Relaxed surfaces of Fe4AsP3 (Pm)

Miller indices refer to the conventional cell with roughly a = 5.2 Å, b = 3.1 Å, c = 5.8 Å, beta = 90.0°. A slab's termination, or an adsorbate's site, needn't be the most stable one. Unless it was free, the lattice is the bulk crystal's, which may come from another functional.

A (10-1) slab (2 As, 8 Fe and 6 P atoms, net moment 1 μB), relaxed in RPBE with the first 8 atoms held:
16
Lattice="3.1297 0 0 0 7.9184 0 0 0 21.0042" pbc="T T F"
P 1.565 4.813 5.831
P 1.565 1.346 6.362
Fe 0 3.157 6.408
Fe 1.565 7.042 6.615
Fe 0 0.865 8.081
Fe 1.565 4.897 8.056
P 0 6.539 8.221
As 0 3.18 8.765
P 1.565 1.171 9.786
P 1.565 5.756 10.339
Fe 0 7.467 10.383
Fe 1.565 3.498 10.511
Fe 0 5.206 11.854
Fe 1.565 1.279 11.997
P 0 2.99 12.166
As 0 7.46 12.789

A (10-1) slab (2 As, 8 Fe and 6 P atoms, net moment 0.1 μB), relaxed in RPBE with the first 8 atoms held:
16
Lattice="3.1297 0 0 0 7.9184 0 0 0 21.0042" pbc="T T F"
As 0 7.504 5.739
P 0 2.994 6.376
Fe 1.565 1.299 6.578
Fe 0 5.218 6.658
Fe 1.565 3.548 8.025
Fe 0 7.431 8.145
P 1.565 5.769 8.23
P 1.565 1.174 8.765
As 0 3.175 9.776
P 0 6.551 10.331
Fe 1.565 4.873 10.421
Fe 0 0.889 10.474
Fe 1.565 7.046 11.878
Fe 0 3.172 12.147
P 1.565 1.341 12.183
P 1.565 4.858 12.658

A (10-1) slab with H added as an adsorbate (4 As, 16 Fe, 1 H and 12 P atoms, net moment 1.5 μB), relaxed in RPBE with the first 16 atoms held:
33
Lattice="6.2594 0 0 0 7.9184 0 0 0 21.0042" pbc="T T F"
As 0 7.504 5.739
As 3.13 7.504 5.739
P 0 2.994 6.376
P 3.13 2.994 6.376
Fe 1.565 1.299 6.578
Fe 4.695 1.299 6.578
Fe 0 5.218 6.658
Fe 3.13 5.218 6.658
Fe 1.565 3.548 8.025
Fe 4.695 3.548 8.025
Fe 0 7.431 8.145
Fe 3.13 7.431 8.145
P 1.565 5.769 8.23
P 4.695 5.769 8.23
P 1.565 1.174 8.765
P 4.695 1.174 8.765
As 0 3.187 9.774
As 3.13 3.172 9.785
P 0 6.557 10.271
Fe 0 0.917 10.432
Fe 1.554 4.878 10.416
Fe 4.706 4.878 10.416
P 3.13 6.544 10.399
Fe 3.13 0.857 10.526
Fe 1.413 7.055 11.894
Fe 4.846 7.055 11.894
Fe 0 3.188 12.148
P 1.526 1.341 12.19
P 4.733 1.341 12.19
Fe 3.13 3.17 12.154
P 1.572 4.867 12.644
P 4.687 4.867 12.644
H 0 6.982 12.842

A (10-1) slab with H added as an adsorbate (4 As, 16 Fe, 1 H and 12 P atoms, net moment 3.9 μB), relaxed in RPBE with the first 16 atoms held:
33
Lattice="6.2594 0 0 0 7.9184 0 0 0 21.0042" pbc="T T F"
P 1.565 4.813 5.831
P 4.695 4.813 5.831
P 1.565 1.346 6.362
P 4.695 1.346 6.362
Fe 0 3.157 6.408
Fe 3.13 3.157 6.408
Fe 1.565 7.042 6.615
Fe 4.695 7.042 6.615
Fe 0 0.865 8.081
Fe 3.13 0.865 8.081
Fe 1.565 4.897 8.056
Fe 4.695 4.897 8.056
P 0 6.539 8.221
P 3.13 6.539 8.221
As 0 3.18 8.765
As 3.13 3.18 8.765
P 1.565 1.169 9.792
P 4.695 1.157 9.782
P 1.565 5.748 10.27
P 4.695 5.771 10.437
Fe 0.015 7.465 10.383
Fe 3.114 7.465 10.383
Fe 1.565 3.462 10.464
Fe 4.695 3.549 10.567
Fe 0.158 5.213 11.886
Fe 2.971 5.213 11.886
Fe 1.565 1.273 11.996
Fe 4.695 1.291 11.997
P 0.047 3.005 12.17
P 3.082 3.005 12.17
H 1.565 5.251 12.843
As 3.135 7.475 12.774
As 6.254 7.475 12.774

A (10-1) slab (4 As, 16 Fe and 12 P atoms, net moment 0.9 μB), relaxed in RPBE with the first 16 atoms held:
32
Lattice="6.2594 0 0 0 7.9184 0 0 0 21.0042" pbc="T T F"
As 0 7.504 5.739
As 3.13 7.504 5.739
P 0 2.994 6.376
P 3.13 2.994 6.376
Fe 1.565 1.299 6.578
Fe 4.695 1.299 6.578
Fe 0 5.218 6.658
Fe 3.13 5.218 6.658
Fe 1.565 3.548 8.025
Fe 4.695 3.548 8.025
Fe 0 7.431 8.145
Fe 3.13 7.431 8.145
P 1.565 5.769 8.23
P 4.695 5.769 8.23
P 1.565 1.174 8.765
P 4.695 1.174 8.765
As 0 3.181 9.769
As 3.13 3.168 9.783
P 0 6.542 10.286
P 3.13 6.545 10.337
Fe 0 0.903 10.45
Fe 1.566 4.879 10.424
Fe 4.693 4.879 10.424
Fe 3.13 0.864 10.51
Fe 1.474 7.051 11.894
Fe 4.785 7.051 11.894
Fe 0 3.166 12.128
P 1.537 1.348 12.184
P 4.723 1.348 12.184
Fe 3.13 3.185 12.16
P 1.533 4.847 12.663
P 4.727 4.847 12.663
